Relaxed surfaces of SnCaBi2Mg4 (P63/mmc)

Miller indices refer to the conventional cell with roughly a = 4.7 Å, c = 23.8 Å. A slab's termination, or an adsorbate's site, needn't be the most stable one. Unless it was free, the lattice is the bulk crystal's, which may come from another functional.

A (10-10) slab (12 Bi, 6 Ca, 24 Mg and 6 Sn atoms), relaxed in r2SCAN:
48
Lattice="4.7418 0 0 0 23.74 0 0 0 28.7085" pbc="T T F"
Ca 2.371 17.805 8.21
Bi 0 15.763 8.813
Bi 0 19.847 8.813
Mg 0 12.942 9.105
Mg 0 22.668 9.105
Sn 2.371 -0.001 10.146
Sn 2.371 11.871 10.146
Mg 2.371 14.849 10.329
Mg 2.371 20.761 10.329
Mg 2.371 2.772 10.573
Mg 2.371 9.098 10.573
Bi 0 3.966 11.524
Bi 0 7.904 11.524
Mg 0 0.934 11.637
Mg 0 10.936 11.637
Ca 0 17.805 11.705
Ca 2.371 5.935 12.902
Mg 2.371 12.848 12.968
Mg 2.371 22.762 12.968
Bi 2.371 15.832 13.068
Bi 2.371 19.778 13.068
Mg 0 2.919 14.275
Mg 0 8.951 14.275
Sn 0 0 14.354
Sn 0 11.87 14.354
Mg 0 14.789 14.434
Mg 0 20.821 14.434
Bi 2.371 3.962 15.641
Bi 2.371 7.908 15.641
Mg 2.371 0.978 15.741
Mg 2.371 10.892 15.741
Ca 2.371 17.805 15.807
Ca 0 5.935 17.003
Mg 0 12.804 17.072
Mg 0 22.806 17.072
Bi 0 15.836 17.184
Bi 0 19.774 17.184
Mg 2.371 14.642 18.136
Mg 2.371 20.968 18.136
Mg 2.371 2.979 18.379
Mg 2.371 8.891 18.379
Sn 2.371 0.001 18.563
Sn 2.371 11.869 18.563
Mg 0 1.072 19.603
Mg 0 10.798 19.603
Bi 0 3.893 19.896
Bi 0 7.977 19.896
Ca 2.371 5.935 20.499

A (0001) slab (8 Bi, 4 Ca, 16 Mg and 4 Sn atoms), relaxed in r2SCAN:
32
Lattice="4.7418 0 0 0 8.2131 0 0 0 38.76" pbc="T T F"
Ca 2.371 1.319 8.288
Bi 0 2.811 9.469
Bi 2.371 6.796 9.46
Mg 2.371 4.188 10.508
Mg 0 8.129 10.515
Mg 2.371 6.887 12.436
Mg 0 2.704 12.48
Sn 2.371 4.109 13.416
Sn 0 0.003 13.474
Mg 2.371 1.369 14.437
Mg 0 5.482 14.406
Mg 0 0.003 16.393
Mg 2.371 4.106 16.365
Bi 2.371 1.381 17.418
Bi 0 5.466 17.39
Ca 0 2.735 19.392
Ca 2.371 6.842 19.368
Bi 0 5.487 21.342
Bi 2.371 1.359 21.37
Mg 0 -0.001 22.395
Mg 2.371 4.109 22.367
Mg 0 5.475 24.323
Mg 2.371 1.376 24.354
Sn 0 0.002 25.344
Sn 2.371 4.11 25.286
Mg 0 2.78 26.324
Mg 2.371 6.81 26.28
Mg 2.371 4.022 28.245
Mg 0 0.081 28.252
Bi 0 2.689 29.3
Bi 2.371 6.917 29.291
Ca 0 5.425 30.472

A (10-11) slab (12 Bi, 6 Ca, 24 Mg and 6 Sn atoms), relaxed in r2SCAN with the first 21 atoms held:
48
Lattice="4.7418 0 0 2.3709 24.0926 0 0 0 28.8458" pbc="T T F"
Mg 4.742 13.188 12.057
Mg 2.371 21.261 12.064
Bi 2.371 6.162 12.231
Mg 2.371 9.098 12.739
Mg 4.742 19.101 13.08
Ca 4.742 3.982 13.243
Sn 4.742 21.993 13.58
Ca 2.371 15.911 13.917
Mg 2.371 0.792 14.08
Mg 4.742 10.795 14.422
Bi 4.742 13.731 14.929
Mg 2.371 6.705 15.103
Mg 2.371 22.724 15.096
Bi 4.742 1.568 15.604
Sn 2.371 9.596 15.603
Bi 4.742 17.625 15.603
Mg 2.371 12.488 16.104
Mg 4.742 20.561 16.111
Bi 4.742 5.462 16.277
Mg 4.742 8.398 16.785
Mg 2.371 18.401 17.126
Bi 4.742 18.678 7.536
Mg 4.742 21.404 8.349
Mg 2.371 19.431 8.995
Sn 2.371 22.6 9.429
Ca 4.742 16.646 10.057
Mg 4.742 1.176 10.382
Mg 2.371 11.569 10.605
Bi 2.371 14.405 10.827
Mg 4.742 23.308 10.991
Mg 4.742 7.479 11.434
Bi 2.371 2.255 11.547
Sn 4.742 10.283 11.478
Bi 2.371 18.283 11.742
Ca 2.371 3.256 17.264
Ca 4.742 15.04 17.699
Sn 2.371 21.191 17.763
Mg 4.742 0.108 18.117
Mg 2.371 10.107 18.41
Bi 2.371 13.273 19.043
Mg 4.742 22.126 18.958
Mg 4.742 6.029 19.115
Bi 2.371 0.796 19.761
Sn 4.742 9.02 19.763
Mg 4.742 11.841 19.758
Bi 2.371 4.905 20.475
Mg 2.371 7.754 20.63
Ca 4.742 2.737 20.665

A (20-21) slab (20 Bi, 10 Ca, 40 Mg and 10 Sn atoms), relaxed in r2SCAN with the first 36 atoms held:
80
Lattice="4.7418 0 0 2.3709 47.6573 0 0 0 28.1464" pbc="T T F"
Mg 2.371 22.086 11.858
Mg 4.742 8.195 12.031
Ca 4.742 40.919 12.113
Sn 4.742 11.118 12.283
Mg 4.742 14.042 12.536
Ca 2.371 28.975 12.454
Mg 2.371 0.15 12.709
Bi 2.371 3.119 12.966
Mg 2.371 35.864 13.05
Mg 4.742 20.021 13.053
Bi 2.371 7.055 13.306
Sn 4.742 22.944 13.306
Bi 2.371 38.833 13.306
Mg 2.371 10.024 13.563
Mg 4.742 25.867 13.559
Bi 2.371 42.769 13.647
Mg 2.371 45.738 13.904
Mg 4.742 31.846 14.076
Ca 2.371 16.913 14.159
Sn 4.742 34.77 14.329
Ca 4.742 4.969 14.499
Mg 4.742 37.693 14.582
Mg 2.371 23.802 14.754
Bi 2.371 26.771 15.011
Mg 4.742 11.858 15.095
Mg 4.742 43.672 15.099
Bi 4.742 14.827 15.352
Bi 2.371 30.707 15.352
Sn 4.742 46.596 15.352
Mg 2.371 1.862 15.605
Mg 2.371 33.676 15.608
Bi 4.742 18.763 15.693
Mg 4.742 21.732 15.949
Mg 2.371 7.841 16.122
Ca 2.371 40.565 16.204
Sn 2.371 10.764 16.375
Bi 4.742 19.197 7.48
Mg 4.742 21.971 8.103
Ca 2.371 41.227 8.661
Mg 2.371 20.052 8.967
Sn 2.371 23.235 9.113
Bi 4.742 39.134 9.091
Mg 4.742 36.28 9.175
Bi 4.742 43.215 9.467
Mg 2.371 25.969 9.836
Mg 4.742 46.034 10
Sn 2.371 35.132 10.14
Ca 4.742 17.338 10.212
Mg 2.371 32.318 10.353
Mg 2.371 38.072 10.499
Mg 4.742 24.049 10.648
Bi 4.742 27.147 10.908
Mg 2.371 44.06 10.993
Sn 2.371 46.992 11.146
Mg 2.371 12.306 11.228
Bi 2.371 15.162 11.164
Bi 4.742 31.071 11.235
Mg 4.742 34.07 11.534
Bi 2.371 19.103 11.734
Mg 4.742 2.071 11.854
Mg 2.371 13.604 16.29
Ca 4.742 28.557 16.524
Mg 2.371 47.533 16.574
Mg 2.371 19.804 16.823
Mg 4.742 35.533 17.089
Bi 4.742 2.655 17.188
Mg 4.742 9.656 17.417
Bi 4.742 38.734 17.443
Bi 4.742 6.771 17.533
Sn 2.371 22.567 17.521
Mg 2.371 25.53 17.636
Ca 2.371 4.686 17.945
Mg 2.371 31.505 18.133
Mg 2.371 37.37 18.301
Sn 2.371 34.561 18.507
Mg 4.742 23.542 18.651
Bi 4.742 26.374 19.219
Mg 4.742 33.362 19.481
Bi 4.742 30.52 19.583
Ca 2.371 28.36 19.965
